Relaxed surfaces of BaIr (R-3m)

Miller indices refer to the conventional cell with roughly a = 4.4 Å, c = 26.8 Å. A slab's termination, or an adsorbate's site, needn't be the most stable one. Unless it was free, the lattice is the bulk crystal's, which may come from another functional.

A (0001) slab (4 Ba and 4 Ir atoms, net moment 1.3 μB), relaxed in RPBE:
8
Lattice="4.3718 0 0 -2.1859 3.7861 0 0 0 28.6855" pbc="T T F"
Ba 0 0 7.747
Ir 2.186 1.262 9.838
Ir 0 2.524 9.838
Ba 0 0 12.009
Ba 0 2.524 16.676
Ir 0 0 18.848
Ir 2.186 1.262 18.847
Ba 0 2.524 20.939

A (0001) slab with H added as an adsorbate (12 Ba, 1 H and 12 Ir atoms, net moment 3.3 μB), relaxed in RPBE with the first 12 atoms held:
25
Lattice="0 7.5723 0 -6.5578 3.7861 0 0 0 28.6855" pbc="T T F"
Ba 0 0 6.484
Ba -2.186 3.786 6.484
Ba -4.372 7.572 6.484
Ir -2.186 1.262 8.576
Ir -4.372 2.524 8.575
Ir 0 2.524 8.575
Ir -4.372 5.048 8.576
Ir 0 5.048 8.576
Ir -2.186 6.31 8.575
Ba 0 0 10.747
Ba -2.186 3.786 10.747
Ba -4.372 7.572 10.747
Ba -4.345 2.572 15.414
Ba 0 2.619 15.414
Ba -2.213 6.358 15.414
Ir 0 0.063 17.444
Ir -2.196 1.331 17.576
Ir -2.186 3.85 17.632
Ir -4.362 5.117 17.576
Ir 0 5.1 17.576
Ir -4.372 7.636 17.632
Ba 0 2.439 19.72
Ba -4.5 2.661 19.721
Ba -2.058 6.447 19.721
H 0 0.063 21.182

A (0001) slab with H added as an adsorbate (12 Ba, 1 H and 12 Ir atoms, net moment 3.3 μB), relaxed in RPBE with the first 12 atoms held:
25
Lattice="0 7.5723 0 -6.5578 3.7861 0 0 0 28.6855" pbc="T T F"
Ba 0 0 6.484
Ba -2.186 3.786 6.484
Ba -4.372 7.572 6.484
Ir -2.186 1.262 8.576
Ir -4.372 2.524 8.575
Ir 0 2.524 8.575
Ir -4.372 5.048 8.576
Ir 0 5.048 8.576
Ir -2.186 6.31 8.575
Ba 0 0 10.747
Ba -2.186 3.786 10.747
Ba -4.372 7.572 10.747
Ba -4.372 2.524 15.412
Ba -6.546 6.33 15.415
Ba -2.197 6.291 15.415
Ir -2.192 1.266 17.526
Ir -6.553 3.783 17.525
Ir -2.185 3.79 17.602
Ir -0.003 5.045 17.603
Ir -4.371 5.052 17.603
Ir -4.374 7.57 17.602
Ba -0.055 2.428 19.737
Ba -4.372 2.524 19.675
Ba -2.131 6.406 19.737
H -1.09 0.629 21.413

A (0001) slab with CO added as an adsorbate (12 Ba, 1 C, 12 Ir and 1 O atoms, net moment 1.5 μB), relaxed in RPBE with the first 12 atoms held:
26
Lattice="0 7.5723 0 -6.5578 3.7861 0 0 0 28.6855" pbc="T T F"
Ba 0 0 6.484
Ba -2.186 3.786 6.484
Ba -4.372 7.572 6.484
Ir -2.186 1.262 8.576
Ir -4.372 2.524 8.575
Ir 0 2.524 8.575
Ir -4.372 5.048 8.576
Ir 0 5.048 8.576
Ir -2.186 6.31 8.575
Ba 0 0 10.747
Ba -2.186 3.786 10.747
Ba -4.372 7.572 10.747
Ba -4.437 2.62 15.435
Ba -0.084 2.636 15.438
Ba -2.233 6.422 15.438
Ir -4.438 5.149 17.533
Ir -0.066 0.1 17.615
Ir -2.249 1.373 17.64
Ir -2.251 3.886 17.615
Ir -0.068 5.159 17.64
Ir -4.437 7.682 17.572
Ba -4.438 2.671 19.726
Ba -6.54 6.408 19.727
Ba -2.336 6.409 19.726
C -4.435 5.64 21.943
O -4.438 5.399 23.097

A (0001) slab with CO added as an adsorbate (12 Ba, 1 C, 12 Ir and 1 O atoms, net moment 2.6 μB), relaxed in RPBE with the first 12 atoms held:
26
Lattice="0 7.5723 0 -6.5578 3.7861 0 0 0 28.6855" pbc="T T F"
Ba 0 0 6.484
Ba -2.186 3.786 6.484
Ba -4.372 7.572 6.484
Ir -2.186 1.262 8.576
Ir -4.372 2.524 8.575
Ir 0 2.524 8.575
Ir -4.372 5.048 8.576
Ir 0 5.048 8.576
Ir -2.186 6.31 8.575
Ba 0 0 10.747
Ba -2.186 3.786 10.747
Ba -4.372 7.572 10.747
Ba -4.437 2.644 15.415
Ba -0.085 2.665 15.418
Ba -2.231 6.451 15.419
Ir -4.437 5.177 17.505
Ir -0.065 0.129 17.593
Ir -2.249 1.4 17.624
Ir -2.252 3.914 17.595
Ir -0.068 5.188 17.623
Ir -4.438 7.71 17.554
Ba -4.437 2.705 19.71
Ba -6.539 6.436 19.702
Ba -2.34 6.434 19.708
C -4.436 5.546 21.868
O -4.494 5.239 23.007

A (0001) slab with CO added as an adsorbate (12 Ba, 1 C, 12 Ir and 1 O atoms, net moment 2.6 μB), relaxed in RPBE with the first 12 atoms held:
26
Lattice="0 7.5723 0 -6.5578 3.7861 0 0 0 28.6855" pbc="T T F"
Ba 0 0 6.484
Ba -2.186 3.786 6.484
Ba -4.372 7.572 6.484
Ir -2.186 1.262 8.576
Ir -4.372 2.524 8.575
Ir 0 2.524 8.575
Ir -4.372 5.048 8.576
Ir 0 5.048 8.576
Ir -2.186 6.31 8.575
Ba 0 0 10.747
Ba -2.186 3.786 10.747
Ba -4.372 7.572 10.747
Ba 0 2.428 15.427
Ba -2.2 6.185 15.424
Ba -4.358 9.971 15.424
Ir 0 7.455 17.519
Ir -2.181 3.673 17.627
Ir -4.367 4.929 17.583
Ir 0 4.932 17.598
Ir -4.377 7.459 17.627
Ir -2.191 8.715 17.583
Ba 0 2.328 19.723
Ba -2.15 6.24 19.704
Ba -4.408 10.026 19.704
C 0 0.095 21.903
O 0 7.339 23.037
